Relaxed crystal structures

NaAg6Te4 (I4/mmm), relaxed in r2SCAN+rVV10:
{"group": "I4/mmm", "cell": {"a": 4.289, "c": 30.268}, "sites": [["Na", "2a", 0, 0, 0], ["Ag", "4d", 0, 0.5, 0.25], ["Ag", "8g", 0, 0.5, 0.121], ["Te", "4e", 0, 0, 0.187], ["Te", "4e", 0, 0, 0.4393]]}

AgTe2 (P-3m1), relaxed in r2SCAN+rVV10:
{"group": "P-3m1", "cell": {"a": 4.238, "c": 10.239}, "sites": [["Te", "1a", 0, 0, 0], ["Ag", "2d", "1/3", "2/3", 0.1531], ["Te", "2d", "1/3", "2/3", 0.6901], ["Te", "1b", 0, 0, 0.5]]}

Ag2Te3Se (P-3m1), relaxed in r2SCAN+rVV10:
{"group": "P-3m1", "cell": {"a": 4.184, "c": 9.957}, "sites": [["Se", "1a", 0, 0, 0], ["Ag", "2d", "1/3", "2/3", 0.1348], ["Te", "2d", "1/3", "2/3", 0.6943], ["Te", "1b", 0, 0, 0.5]]}

Ag2Te3Se (P-3m1), relaxed in PBEsol:
{"group": "P-3m1", "cell": {"a": 4.128, "c": 9.937}, "sites": [["Se", "1a", 0, 0, 0], ["Ag", "2d", "1/3", "2/3", 0.1373], ["Te", "2d", "1/3", "2/3", 0.6985], ["Te", "1b", 0, 0, 0.5]]}

Ag4Te5Se3 (P-3m1), relaxed in r2SCAN+rVV10:
{"group": "P-3m1", "cell": {"a": 4.074, "c": 20.284}, "sites": [["Se", "1a", 0, 0, 0], ["Ag", "2d", "1/3", "2/3", 0.0704], ["Se", "2d", "1/3", "2/3", 0.8551], ["Ag", "2c", 0, 0, 0.214], ["Te", "2d", "1/3", "2/3", 0.2947], ["Te", "2d", "1/3", "2/3", 0.6024], ["Te", "1b", 0, 0, 0.5]]}

AgTeSe (P-3m1), relaxed in PBEsol:
{"group": "P-3m1", "cell": {"a": 4.019, "c": 9.828}, "sites": [["Se", "1a", 0, 0, 0], ["Ag", "2d", "1/3", "2/3", 0.1483], ["Te", "2d", "1/3", "2/3", 0.6854], ["Se", "1b", 0, 0, 0.5]]}

AgTeSe (P-3m1), relaxed in r2SCAN+rVV10:
{"group": "P-3m1", "cell": {"a": 4.047, "c": 9.933}, "sites": [["Se", "1a", 0, 0, 0], ["Ag", "2d", "1/3", "2/3", 0.148], ["Te", "2d", "1/3", "2/3", 0.6837], ["Se", "1b", 0, 0, 0.5]]}

Ag2Te3S (P-3m1), relaxed in r2SCAN+rVV10:
{"group": "P-3m1", "cell": {"a": 4.138, "c": 9.825}, "sites": [["S", "1a", 0, 0, 0], ["Ag", "2d", "1/3", "2/3", 0.122], ["Te", "2d", "1/3", "2/3", 0.6977], ["Te", "1b", 0, 0, 0.5]]}

Ag2SbTe3 (P-3m1), relaxed in r2SCAN+rVV10:
{"group": "P-3m1", "cell": {"a": 4.231, "c": 10.263}, "sites": [["Te", "1a", 0, 0, 0], ["Ag", "2d", "1/3", "2/3", 0.1531], ["Te", "2d", "1/3", "2/3", 0.6812], ["Sb", "1b", 0, 0, 0.5]]}
